Relaxed point defects in Cu2MgGeO4 (C2/c)

Each is one defect in a periodic cell, named by the atoms that it adds and removes. Nearby atoms may have rearranged, and its site needn't be the most stable one. Unless it was free, the lattice is the bulk crystal's, which may come from another functional.

One O vacancy (Cu24Ge12Mg12O47, charge +2), loosely relaxed in r2SCAN:
95
Lattice="2.8554 0 -9.7752 5.9166 8.9817 0.0464 5.9166 -8.9817 0.0464" pbc="T T T"
O 9.59 -3.698 -9.072
O 3.709 -0.639 -9.126
O 9.613 2.335 -9.083
O 9.614 -0.88 -8.952
O 9.601 5.125 -8.959
O 9.59 -6.801 -8.935
Mg 8.286 -5.276 -8.684
Cu 5.478 -0.816 -8.583
Ge 8.43 -8.218 -8.499
Cu 11.346 -3.858 -8.454
Cu 5.434 -3.8 -8.458
Ge 8.435 -2.238 -8.53
Mg 8.398 0.728 -8.504
Cu 11.385 2.235 -8.519
Ge 8.421 3.754 -8.496
Mg 8.396 6.71 -8.511
Cu 11.36 -0.747 -8.425
Cu 5.392 2.334 -8.362
O 7.236 -6.824 -8.01
O 7.228 -0.916 -8.028
O 7.205 5.106 -8.029
O 7.239 -3.712 -7.898
O 13.126 -0.638 -7.872
O 7.2 2.348 -7.904
O 2.976 0.659 -6.685
O 8.9 -2.408 -6.644
O 8.947 3.637 -6.645
O 8.885 0.864 -6.531
O 8.872 6.853 -6.539
Cu 10.759 3.708 -6.163
Cu 4.78 3.967 -6.173
Cu 10.679 -2.359 -6.103
Mg 7.694 -0.678 -6.056
Cu 4.742 0.823 -6.12
Ge 7.677 8.185 -6.06
Mg 7.593 -6.861 -6.05
Ge 7.543 -3.586 -6.039
Cu 4.677 -2.168 -6.016
Cu 10.618 0.758 -5.97
Ge 7.713 2.24 -6.048
Mg 7.742 5.241 -6.044
O 6.657 -5.142 -5.682
O 6.498 0.886 -5.593
O 6.498 6.814 -5.598
O 6.441 -2.257 -5.46
O 6.544 3.646 -5.466
O 12.377 0.593 -5.415
O 8.196 -3.644 -4.261
O 2.268 -0.666 -4.253
O 8.21 2.331 -4.19
O 8.194 -6.868 -4.128
O 8.185 -0.87 -4.083
O 8.196 5.126 -4.056
Cu 9.99 -3.803 -3.802
Cu 4.042 -0.77 -3.695
Cu 9.99 2.23 -3.67
Ge 6.992 -8.241 -3.608
Mg 7.039 -5.269 -3.625
Cu 4.031 -3.753 -3.584
Ge 6.981 -2.184 -3.579
Mg 6.992 0.746 -3.608
Cu 4.027 2.22 -3.64
Ge 6.998 3.756 -3.617
Mg 6.986 6.703 -3.607
Cu 9.926 -0.748 -3.515
O 5.828 -6.845 -3.187
O 5.776 5.11 -3.181
O 5.826 -3.641 -3.073
O 5.79 -0.845 -3.135
O 11.7 -0.655 -2.973
O 5.782 2.341 -3.038
O 1.572 0.655 -1.805
O 7.457 3.655 -1.757
O 7.484 -2.335 -1.746
O 7.493 -5.116 -1.645
O 7.473 0.873 -1.625
O 7.465 6.851 -1.625
Cu 3.348 0.754 -1.274
Cu 9.24 3.763 -1.281
Mg 6.303 -6.724 -1.199
Ge 6.289 -3.763 -1.206
Cu 9.255 -2.182 -1.204
Mg 6.277 -0.709 -1.16
Ge 6.27 2.231 -1.171
Mg 6.258 5.26 -1.175
Ge 6.28 8.216 -1.165
Cu 3.297 -2.241 -1.131
Cu 9.221 0.795 -1.075
Cu 3.309 3.755 -1.125
O 5.079 -5.129 -0.822
O 5.08 0.865 -0.704
O 5.078 6.865 -0.707
O 5.083 -2.362 -0.594
O 5.068 3.646 -0.58
O 11.002 0.677 -0.529

One Ge vacancy (Cu24Ge11Mg12O48, charge -4), relaxed in r2SCAN:
95
Lattice="2.8554 0 -9.7752 5.9166 8.9817 0.0464 5.9166 -8.9817 0.0464" pbc="T T T"
O 3.828 -0.864 -9.245
O 9.802 -6.542 -9.079
O 9.606 -3.604 -9.102
O 9.581 2.328 -9.109
O 9.592 -0.845 -8.988
O 9.603 5.103 -8.973
Cu 5.516 -0.819 -8.668
Mg 8.416 -5.356 -8.51
Cu 5.447 -3.793 -8.472
Cu 11.386 -3.789 -8.548
Ge 8.417 -2.222 -8.51
Mg 8.417 0.73 -8.509
Cu 5.493 2.351 -8.489
Cu 11.339 2.354 -8.532
Ge 8.416 3.769 -8.509
Mg 8.417 6.826 -8.51
Cu 11.318 -0.822 -8.352
O 7.242 -0.845 -8.031
O 7.229 5.103 -8.045
O 7.031 -6.543 -7.943
O 7.227 -3.603 -7.917
O 7.251 2.327 -7.91
O 13.006 -0.863 -7.774
O 8.919 -2.322 -6.638
O 8.913 3.642 -6.635
O 8.909 -5.099 -6.503
O 2.993 0.624 -6.466
O 8.903 0.86 -6.524
O 8.919 6.799 -6.508
Mg 7.724 -6.791 -6.166
Ge 7.71 -3.77 -6.07
Cu 10.709 -2.236 -6.091
Mg 7.715 -0.726 -6.063
Cu 4.744 0.739 -6.087
Ge 7.717 2.224 -6.062
Cu 10.707 3.762 -6.121
Mg 7.702 5.282 -6.071
Ge 7.733 8.247 -6.131
Cu 4.738 -2.23 -6.023
Cu 10.652 0.768 -5.974
Cu 4.741 3.758 -6.042
O 6.514 -5.077 -5.552
O 6.527 0.863 -5.599
O 6.517 -2.316 -5.481
O 6.515 3.636 -5.481
O 6.523 6.813 -5.542
O 12.394 0.653 -5.404
O 8.195 -3.625 -4.196
O 2.26 -0.687 -4.216
O 8.194 2.326 -4.195
O 8.169 -6.842 -4.082
O 8.182 -0.856 -4.079
O 8.183 5.093 -4.083
Cu 9.967 -3.766 -3.664
Cu 4.036 -0.762 -3.71
Ge 6.988 -8.239 -3.621
Mg 6.988 -5.28 -3.623
Cu 4.01 -3.764 -3.581
Ge 6.99 -2.227 -3.621
Mg 6.989 0.725 -3.622
Cu 4 2.21 -3.603
Cu 9.977 2.21 -3.643
Ge 6.989 3.754 -3.621
Mg 6.988 6.726 -3.622
Cu 9.942 -0.76 -3.533
O 5.808 -6.841 -3.163
O 5.797 -0.856 -3.165
O 5.793 5.092 -3.16
O 5.782 -3.625 -3.049
O 11.717 -0.688 -3.028
O 5.783 2.326 -3.049
O 7.461 -2.315 -1.762
O 1.584 0.652 -1.839
O 7.462 3.636 -1.762
O 7.462 -5.077 -1.694
O 7.453 6.813 -1.702
O 7.45 0.864 -1.645
Cu 3.325 0.77 -1.265
Ge 6.267 -3.768 -1.175
Cu 3.267 -2.237 -1.152
Cu 9.239 -2.229 -1.217
Mg 6.263 -0.726 -1.181
Cu 9.233 0.739 -1.155
Ge 6.26 2.225 -1.181
Cu 9.236 3.76 -1.2
Mg 6.275 5.281 -1.172
Mg 6.252 -6.791 -1.08
Cu 3.268 3.76 -1.121
Ge 6.244 8.248 -1.112
O 10.983 0.625 -0.776
O 5.069 -5.098 -0.742
O 5.074 0.86 -0.719
O 5.059 6.799 -0.736
O 5.057 -2.322 -0.605
O 5.063 3.642 -0.608

One interstitial O atom (Cu24Ge12Mg12O49, charge -2), loosely relaxed in r2SCAN:
97
Lattice="2.8554 0 -9.7752 5.9166 8.9817 0.0464 5.9166 -8.9817 0.0464" pbc="T T T"
O 11.89 3.737 -9.184
O 9.586 -3.661 -9.101
O 3.709 -0.673 -9.128
O 9.535 2.3 -9.07
O 9.555 -6.826 -8.956
O 9.619 -0.85 -8.978
O 9.513 5.169 -8.944
Mg 7.914 -5.282 -8.662
Ge 8.451 -8.246 -8.484
Cu 11.329 -3.846 -8.499
Ge 8.445 -2.212 -8.5
Cu 5.474 -0.894 -8.534
Mg 8.387 0.737 -8.516
Ge 8.407 3.761 -8.504
Mg 8.362 6.699 -8.499
Cu 5.372 -3.607 -8.391
Cu 11.354 -0.631 -8.377
Cu 11.33 2.043 -8.427
Cu 5.371 2.303 -8.411
O 7.251 -0.828 -8.039
O 7.167 5.093 -8.018
O 7.213 -7.051 -7.922
O 7.213 -3.488 -7.852
O 13.156 -0.713 -7.853
O 7.17 2.348 -7.905
O 3.04 0.602 -6.658
O 8.874 -5.112 -6.585
O 8.96 -2.296 -6.625
O 8.895 3.648 -6.642
O 8.894 0.882 -6.53
O 8.895 6.823 -6.511
Mg 7.754 -6.72 -6.054
Ge 7.738 -3.738 -6.072
Cu 4.77 -2.261 -6.12
Cu 10.714 -2.195 -6.085
Mg 7.735 -0.716 -6.063
Cu 4.796 0.719 -6.12
Cu 10.689 0.819 -6.078
Ge 7.703 2.231 -6.061
Cu 4.714 3.77 -6.095
Cu 10.695 3.771 -6.12
Mg 7.701 5.25 -6.056
Ge 7.727 8.197 -6.051
O 6.534 -5.11 -5.608
O 6.532 0.858 -5.581
O 6.53 6.845 -5.569
O 6.533 -2.309 -5.474
O 6.48 3.645 -5.479
O 12.445 0.635 -5.424
O 8.213 -3.636 -4.213
O 2.29 -0.665 -4.229
O 8.189 2.348 -4.209
O 8.196 -6.857 -4.082
O 8.201 -0.851 -4.075
O 8.175 5.115 -4.091
Cu 9.978 -3.74 -3.66
Cu 4.07 -0.769 -3.704
Ge 6.996 -8.223 -3.626
Mg 6.99 -5.252 -3.636
Ge 6.995 -2.214 -3.633
Mg 7.015 0.738 -3.609
Cu 4.021 2.204 -3.579
Cu 9.966 2.303 -3.599
Ge 6.977 3.758 -3.623
Mg 7.013 6.707 -3.604
Cu 4.015 -3.837 -3.536
Cu 9.948 -0.766 -3.527
O 5.826 -6.861 -3.163
O 5.819 -0.845 -3.155
O 5.826 -3.617 -3.069
O 5.798 5.134 -3.149
O 11.723 -0.662 -2.985
O 5.786 2.323 -3.041
O 7.497 -2.315 -1.766
O 1.572 0.648 -1.805
O 7.458 3.641 -1.802
O 7.548 -5.096 -1.688
O 7.477 0.871 -1.631
O 7.475 6.855 -1.629
Cu 3.348 0.743 -1.287
Cu 9.295 3.745 -1.336
Mg 6.348 -6.707 -1.174
Ge 6.324 -3.75 -1.192
Cu 9.269 -2.201 -1.238
Mg 6.283 -0.722 -1.173
Ge 6.289 2.233 -1.161
Cu 3.349 3.789 -1.18
Mg 6.311 5.254 -1.152
Ge 6.28 8.215 -1.165
Cu 3.31 -2.235 -1.123
Cu 9.227 0.791 -1.061
O 5.191 -5.133 -0.917
O 5.082 0.857 -0.738
O 5.087 6.854 -0.723
O 5.093 -2.329 -0.601
O 5.087 3.656 -0.602
O 11.014 0.647 -0.543

One interstitial Mg atom (Cu24Ge12Mg13O48, charge +2), relaxed in r2SCAN:
97
Lattice="2.8554 0 -9.7752 5.9166 8.9817 0.0464 5.9166 -8.9817 0.0464" pbc="T T T"
Mg 6.324 -5.196 -9.093
O 9.649 -3.614 -9.095
O 3.685 -0.657 -9.146
O 9.649 2.335 -9.094
O 9.656 -6.914 -8.993
O 9.592 -0.867 -8.97
O 9.664 5.117 -8.973
Cu 11.445 -3.713 -8.589
Cu 5.46 -0.719 -8.602
Ge 8.411 -8.224 -8.523
Ge 8.409 -2.224 -8.509
Mg 8.385 0.722 -8.52
Cu 5.493 2.157 -8.506
Ge 8.444 3.757 -8.509
Mg 8.397 6.722 -8.526
Mg 8.849 -5.27 -8.382
Cu 11.34 -0.833 -8.425
Cu 11.249 1.692 -8.263
O 7.209 -6.771 -8.104
Cu 5.269 -3.223 -8.134
O 7.255 5.124 -8.057
O 7.198 -0.889 -8.046
O 7.189 -3.701 -7.941
O 13.109 -0.628 -7.888
O 7.239 2.34 -7.931
O 8.879 -2.363 -6.657
O 2.96 0.684 -6.716
O 8.916 3.647 -6.653
O 8.906 -5.125 -6.45
O 8.892 0.85 -6.535
O 8.89 6.878 -6.534
Cu 4.745 0.799 -6.162
Cu 10.663 -2.239 -6.105
Mg 7.687 -0.729 -6.06
Ge 7.702 2.224 -6.073
Cu 10.674 3.77 -6.099
Mg 7.702 5.267 -6.074
Ge 7.686 8.228 -6.066
Mg 7.687 -6.712 -6.049
Ge 7.694 -3.76 -6.035
Cu 4.693 -2.16 -5.95
Cu 10.623 0.729 -5.959
Cu 4.733 3.766 -5.949
O 6.498 -5.121 -5.606
O 6.498 0.868 -5.621
O 6.499 6.86 -5.622
O 6.484 -2.345 -5.474
O 6.517 3.651 -5.491
O 12.404 0.662 -5.438
O 2.266 -0.647 -4.261
O 8.176 -3.645 -4.187
O 8.193 2.33 -4.221
O 8.172 -6.853 -4.073
O 8.176 -0.867 -4.084
O 8.186 5.127 -4.095
Cu 4.038 -0.755 -3.703
Cu 9.97 2.183 -3.708
Ge 6.987 -8.218 -3.616
Mg 6.99 -5.264 -3.607
Cu 9.958 -3.759 -3.648
Cu 4.02 -3.713 -3.637
Ge 6.988 -2.221 -3.61
Mg 6.975 0.727 -3.631
Cu 4.006 2.226 -3.576
Ge 6.977 3.761 -3.64
Mg 6.979 6.717 -3.633
Cu 9.922 -0.779 -3.536
O 5.783 -6.851 -3.159
O 5.783 -0.872 -3.159
O 5.796 5.123 -3.169
O 5.774 -3.657 -3.023
O 11.696 -0.649 -2.996
O 5.786 2.34 -3.045
O 7.468 -2.339 -1.754
O 1.553 0.652 -1.806
O 7.502 3.642 -1.794
Cu 9.383 3.663 -1.704
O 7.438 -5.128 -1.6
O 7.468 0.861 -1.643
O 7.472 6.858 -1.648
Cu 3.332 0.787 -1.269
Mg 6.266 -6.733 -1.182
Ge 6.273 -3.745 -1.175
Cu 9.251 -2.239 -1.222
Mg 6.265 -0.723 -1.182
Ge 6.281 2.223 -1.189
Mg 6.292 5.262 -1.19
Ge 6.272 8.21 -1.191
Cu 3.295 -2.196 -1.145
Cu 9.206 0.76 -1.094
Cu 3.302 3.765 -1.127
O 5.079 0.869 -0.72
O 5.082 6.851 -0.726
O 5.026 -5.121 -0.643
O 5.058 -2.359 -0.582
O 5.106 3.652 -0.593
O 10.975 0.662 -0.544

One interstitial Ge atom (Cu24Ge13Mg12O48, charge +2), loosely relaxed in r2SCAN:
97
Lattice="2.8554 0 -9.7752 5.9166 8.9817 0.0464 5.9166 -8.9817 0.0464" pbc="T T T"
O 3.719 -0.672 -9.158
O 9.689 -3.599 -9.118
O 9.519 2.32 -9.128
Ge 11.87 2.829 -9.091
O 9.678 -6.878 -9.005
O 9.608 -0.821 -8.976
O 9.642 5.113 -8.988
Cu 11.453 -3.715 -8.586
Cu 5.474 -0.829 -8.598
Mg 8.237 0.701 -8.603
Ge 8.494 -8.235 -8.52
Mg 8.677 -5.222 -8.472
Cu 5.48 -3.753 -8.47
Ge 8.451 -2.225 -8.525
Cu 5.472 2.209 -8.46
Ge 8.404 3.77 -8.545
Mg 8.436 6.719 -8.528
Cu 11.363 -0.766 -8.419
O 7.35 -6.785 -8.067
O 7.213 -0.909 -8.052
O 7.259 5.136 -8.057
O 7.277 -3.672 -7.944
O 13.144 -0.615 -7.891
O 7.224 2.346 -7.921
Cu 10.608 1.542 -7.702
O 8.936 -2.335 -6.667
O 3.012 0.664 -6.707
O 8.944 3.635 -6.683
O 8.947 0.856 -6.551
O 8.926 6.867 -6.553
O 8.949 -5.112 -6.498
Cu 4.793 0.779 -6.153
Cu 10.718 3.746 -6.152
Mg 7.753 -6.707 -6.05
Ge 7.737 -3.757 -6.071
Cu 10.705 -2.226 -6.103
Mg 7.718 -0.742 -6.081
Ge 7.726 2.237 -6.074
Mg 7.744 5.271 -6.081
Ge 7.733 8.22 -6.07
Cu 4.753 -2.206 -6.048
Cu 4.771 3.77 -6
Cu 10.591 0.535 -5.658
O 6.536 -5.126 -5.633
O 6.555 0.864 -5.63
O 6.54 6.859 -5.626
O 6.524 -2.346 -5.503
O 6.55 3.658 -5.501
O 12.445 0.647 -5.419
O 2.306 -0.655 -4.259
O 8.208 -3.644 -4.216
O 8.231 2.342 -4.228
O 8.202 -6.848 -4.081
O 8.217 -0.864 -4.103
O 8.223 5.13 -4.105
Cu 9.986 -3.77 -3.671
Cu 4.08 -0.761 -3.716
Cu 9.992 2.232 -3.661
Ge 7.012 3.774 -3.651
Ge 7.025 -8.216 -3.621
Mg 7.007 -5.257 -3.638
Cu 4.043 -3.727 -3.61
Ge 7.016 -2.224 -3.643
Mg 7.022 0.729 -3.645
Cu 4.039 2.23 -3.614
Mg 7.02 6.719 -3.64
Cu 9.95 -0.811 -3.53
O 5.815 -6.852 -3.167
O 5.832 -0.861 -3.185
O 5.823 5.133 -3.192
O 5.808 -3.639 -3.05
O 5.817 2.343 -3.082
O 11.721 -0.658 -3.001
O 7.511 -2.325 -1.784
O 1.567 0.649 -1.818
O 7.507 3.66 -1.811
O 7.495 -5.104 -1.662
O 7.497 6.856 -1.652
O 7.499 0.89 -1.647
Cu 9.362 3.833 -1.463
Cu 3.348 0.741 -1.34
Mg 6.331 -6.71 -1.197
Ge 6.325 -3.733 -1.199
Cu 9.283 -2.252 -1.24
Cu 3.332 -2.202 -1.165
Mg 6.312 -0.722 -1.205
Ge 6.258 2.23 -1.236
Cu 3.333 3.812 -1.207
Mg 6.305 5.268 -1.208
Ge 6.295 8.21 -1.199
Cu 9.237 0.821 -1.08
O 5.081 0.851 -0.801
O 5.144 -5.109 -0.71
O 5.103 6.856 -0.732
O 5.104 -2.337 -0.607
O 5.092 3.671 -0.64
O 11.009 0.671 -0.543

Cu in place of one Mg atom (Cu25Ge12Mg11O48, charge -1), loosely relaxed in r2SCAN:
96
Lattice="2.8554 0 -9.7752 5.9166 8.9817 0.0464 5.9166 -8.9817 0.0464" pbc="T T T"
O 9.641 -3.566 -9.126
O 3.696 -0.706 -9.148
O 9.612 2.345 -9.102
O 9.651 -6.972 -8.994
O 9.604 -0.836 -8.972
O 9.609 5.111 -8.978
Cu 11.389 -3.746 -8.554
Cu 5.48 -0.768 -8.6
Cu 11.386 2.173 -8.559
Ge 8.418 -8.253 -8.507
Cu 8.405 -5.315 -8.512
Cu 5.439 -3.739 -8.462
Ge 8.416 -2.222 -8.511
Mg 8.419 0.736 -8.51
Cu 5.452 2.163 -8.47
Ge 8.416 3.757 -8.507
Mg 8.415 6.695 -8.511
Cu 11.353 -0.769 -8.419
O 7.185 -6.968 -8.029
O 7.231 -0.833 -8.048
O 7.221 5.111 -8.042
O 7.186 -3.557 -7.89
O 13.136 -0.707 -7.875
O 7.223 2.341 -7.921
O 2.994 0.629 -6.684
O 8.913 -2.314 -6.646
O 8.913 3.65 -6.647
O 8.9 0.874 -6.524
O 8.9 6.838 -6.524
O 8.912 -5.104 -6.438
Mg 7.718 -6.701 -6.097
Ge 7.71 -3.751 -6.075
Cu 10.685 -2.226 -6.106
Mg 7.705 -0.723 -6.068
Cu 4.769 0.764 -6.149
Ge 7.71 2.232 -6.063
Cu 10.689 3.772 -6.107
Mg 7.709 5.257 -6.064
Ge 7.707 8.208 -6.065
Cu 4.732 -2.224 -6.024
Cu 10.65 0.772 -5.981
Cu 4.731 3.785 -5.975
O 6.513 -5.117 -5.603
O 6.517 0.874 -5.6
O 6.515 6.844 -5.599
O 6.504 -2.32 -5.475
O 6.517 3.651 -5.48
O 12.424 0.645 -5.433
O 8.182 -3.63 -4.194
O 2.275 -0.662 -4.249
O 8.193 2.341 -4.201
O 8.175 -6.857 -4.089
O 8.179 -0.85 -4.084
O 8.181 5.122 -4.083
Cu 9.961 -3.763 -3.665
Cu 4.051 -0.767 -3.709
Cu 9.97 2.232 -3.652
Ge 6.989 -8.217 -3.622
Mg 6.989 -5.254 -3.621
Cu 4.016 -3.763 -3.582
Ge 6.988 -2.222 -3.621
Mg 6.988 0.732 -3.621
Cu 4.007 2.232 -3.594
Ge 6.989 3.76 -3.622
Mg 6.989 6.714 -3.624
Cu 9.925 -0.767 -3.536
O 5.802 -6.858 -3.156
O 5.797 -0.85 -3.159
O 5.796 5.122 -3.163
O 5.793 -3.63 -3.05
O 11.702 -0.663 -3
O 5.783 2.341 -3.046
O 7.472 -2.321 -1.767
O 1.554 0.645 -1.812
O 7.458 3.651 -1.764
O 7.466 -5.115 -1.639
O 7.463 0.872 -1.643
O 7.462 6.843 -1.649
Cu 3.326 0.774 -1.258
Cu 9.243 3.781 -1.27
Ge 6.265 -3.752 -1.169
Cu 9.244 -2.224 -1.219
Mg 6.271 -0.724 -1.176
Ge 6.267 2.229 -1.185
Mg 6.268 5.258 -1.182
Ge 6.271 8.206 -1.185
Mg 6.261 -6.701 -1.149
Cu 3.29 -2.225 -1.137
Cu 9.211 0.763 -1.091
Cu 3.289 3.768 -1.131
O 5.064 -5.106 -0.811
O 5.077 0.873 -0.72
O 5.077 6.839 -0.723
O 5.061 -2.316 -0.601
O 10.989 0.627 -0.558
O 5.068 3.648 -0.594

Cu in place of one Ge atom (Cu25Ge11Mg12O48, charge -3), relaxed in r2SCAN:
96
Lattice="2.8554 0 -9.7752 5.9166 8.9817 0.0464 5.9166 -8.9817 0.0464" pbc="T T T"
O 3.786 -0.802 -9.238
O 9.607 -3.619 -9.101
O 9.596 2.337 -9.1
O 9.719 -6.661 -9.048
O 9.601 -0.854 -8.979
O 9.602 5.113 -8.976
Cu 5.504 -0.824 -8.674
Cu 8.415 -8.141 -8.512
Mg 8.416 -5.3 -8.511
Cu 5.443 -3.786 -8.474
Cu 11.389 -3.783 -8.548
Ge 8.416 -2.222 -8.51
Mg 8.417 0.732 -8.511
Cu 5.473 2.36 -8.524
Cu 11.357 2.365 -8.501
Ge 8.416 3.767 -8.511
Mg 8.418 6.782 -8.512
Cu 11.33 -0.827 -8.35
O 7.11 -6.658 -7.974
O 7.233 -0.853 -8.042
O 7.231 5.114 -8.047
O 7.225 -3.618 -7.921
O 7.235 2.337 -7.922
O 13.049 -0.801 -7.786
O 8.912 -2.325 -6.641
O 8.907 3.644 -6.641
O 8.903 -5.102 -6.51
O 2.982 0.629 -6.479
O 8.895 0.86 -6.531
O 8.911 6.808 -6.511
Mg 7.707 -6.753 -6.106
Ge 7.709 -3.763 -6.068
Cu 10.698 -2.236 -6.092
Mg 7.704 -0.725 -6.069
Ge 7.708 2.226 -6.07
Cu 10.7 3.763 -6.122
Mg 7.704 5.267 -6.072
Ge 7.719 8.222 -6.084
Cu 4.732 -2.233 -6.021
Cu 4.735 0.743 -6.036
Cu 10.642 0.766 -5.975
Cu 4.736 3.765 -6.042
O 6.518 -5.092 -5.569
O 6.523 0.863 -5.6
O 6.519 6.816 -5.558
O 6.512 -2.325 -5.483
O 6.508 3.64 -5.483
O 12.393 0.648 -5.406
O 8.192 -3.631 -4.198
O 2.26 -0.69 -4.216
O 8.19 2.33 -4.203
O 8.17 -6.842 -4.075
O 8.178 -0.859 -4.087
O 8.182 5.097 -4.088
Cu 9.966 -3.767 -3.662
Cu 4.041 -0.765 -3.706
Cu 9.971 2.211 -3.653
Ge 6.989 -8.235 -3.623
Mg 6.988 -5.269 -3.624
Cu 4.011 -3.767 -3.586
Ge 6.989 -2.224 -3.622
Mg 6.988 0.726 -3.624
Cu 4.005 2.211 -3.595
Ge 6.988 3.752 -3.623
Mg 6.989 6.709 -3.624
Cu 9.936 -0.763 -3.541
O 5.806 -6.842 -3.172
O 5.798 -0.859 -3.159
O 5.794 5.098 -3.16
O 5.785 -3.631 -3.049
O 11.717 -0.69 -3.032
O 5.785 2.33 -3.045
O 7.465 -2.323 -1.762
O 1.583 0.648 -1.841
O 7.468 3.639 -1.764
O 7.457 -5.093 -1.677
O 7.457 6.816 -1.691
O 7.452 0.864 -1.649
Cu 3.332 0.768 -1.267
Ge 6.267 -3.762 -1.179
Cu 3.277 -2.235 -1.153
Cu 9.243 -2.232 -1.221
Mg 6.271 -0.725 -1.178
Cu 9.241 0.744 -1.214
Ge 6.266 2.226 -1.178
Cu 9.24 3.765 -1.204
Mg 6.273 5.267 -1.176
Ge 6.256 8.222 -1.163
Mg 6.268 -6.753 -1.142
Cu 3.275 3.761 -1.123
O 10.993 0.629 -0.768
O 5.073 -5.102 -0.737
O 5.081 0.86 -0.716
O 5.066 6.808 -0.737
O 5.063 -2.325 -0.604
O 5.068 3.644 -0.605

Cu in place of one Ge atom (Cu25Ge11Mg12O48, charge -1), loosely relaxed in r2SCAN:
96
Lattice="2.8554 0 -9.7752 5.9166 8.9817 0.0464 5.9166 -8.9817 0.0464" pbc="T T T"
O 3.73 -0.69 -9.2
O 9.612 -3.634 -9.095
O 9.618 2.341 -9.094
O 9.646 -6.764 -9.019
O 9.616 -0.862 -8.969
O 9.61 5.121 -8.971
Cu 5.474 -0.797 -8.661
Cu 11.391 -3.763 -8.55
Cu 8.417 -8.196 -8.513
Mg 8.416 -5.285 -8.511
Cu 5.443 -3.768 -8.471
Ge 8.416 -2.221 -8.511
Mg 8.416 0.728 -8.511
Cu 5.43 2.282 -8.501
Cu 11.406 2.275 -8.533
Ge 8.417 3.769 -8.511
Mg 8.418 6.767 -8.511
Cu 11.357 -0.805 -8.359
O 7.216 -0.862 -8.052
O 7.224 5.121 -8.051
O 7.188 -6.769 -8.008
O 7.22 -3.634 -7.927
O 7.215 2.342 -7.928
O 13.1 -0.698 -7.822
O 8.907 3.642 -6.65
O 8.909 -2.33 -6.648
O 8.908 -5.107 -6.521
O 2.997 0.637 -6.464
O 8.898 0.865 -6.535
O 8.91 6.824 -6.521
Mg 7.732 -6.745 -6.075
Ge 7.708 -3.765 -6.069
Cu 10.694 -2.22 -6.101
Mg 7.702 -0.725 -6.071
Ge 7.704 2.224 -6.07
Cu 10.691 3.754 -6.115
Mg 7.706 5.271 -6.07
Ge 7.736 8.229 -6.061
Cu 4.73 -2.234 -6.019
Cu 4.747 0.749 -6.034
Cu 10.643 0.768 -5.971
Cu 4.735 3.769 -6.029
O 6.516 -5.116 -5.601
O 6.523 0.864 -5.601
O 6.52 6.843 -5.588
O 6.509 -2.338 -5.484
O 6.51 3.645 -5.486
O 12.403 0.652 -5.414
O 8.188 -3.64 -4.204
O 2.26 -0.683 -4.211
O 8.188 2.337 -4.206
O 8.179 -6.839 -4.064
O 8.182 -0.865 -4.088
O 8.186 5.108 -4.084
Cu 9.963 -3.766 -3.664
Cu 4.041 -0.773 -3.699
Cu 9.966 2.221 -3.664
Ge 6.989 -8.222 -3.624
Mg 6.989 -5.267 -3.625
Cu 4.015 -3.766 -3.583
Ge 6.989 -2.224 -3.623
Mg 6.987 0.724 -3.624
Cu 4.009 2.222 -3.58
Ge 6.988 3.758 -3.623
Mg 6.988 6.709 -3.623
Cu 9.935 -0.769 -3.547
O 5.798 -6.839 -3.184
O 5.794 -0.866 -3.158
O 5.791 5.108 -3.161
O 5.79 -3.64 -3.043
O 11.716 -0.683 -3.035
O 5.787 2.338 -3.041
O 7.467 -2.336 -1.761
O 1.572 0.652 -1.833
O 7.466 3.644 -1.76
O 7.455 6.844 -1.655
O 7.46 -5.114 -1.648
O 7.45 0.864 -1.648
Cu 3.331 0.769 -1.272
Mg 6.245 -6.744 -1.175
Ge 6.268 -3.764 -1.177
Cu 9.244 -2.233 -1.222
Mg 6.272 -0.725 -1.175
Cu 9.227 0.748 -1.219
Ge 6.27 2.226 -1.177
Cu 9.241 3.768 -1.218
Mg 6.269 5.27 -1.176
Ge 6.239 8.231 -1.186
Cu 3.28 -2.219 -1.141
Cu 3.284 3.755 -1.13
O 10.977 0.639 -0.785
O 5.068 -5.106 -0.727
O 5.077 0.866 -0.711
O 5.066 6.825 -0.725
O 5.066 -2.331 -0.598
O 5.068 3.642 -0.596
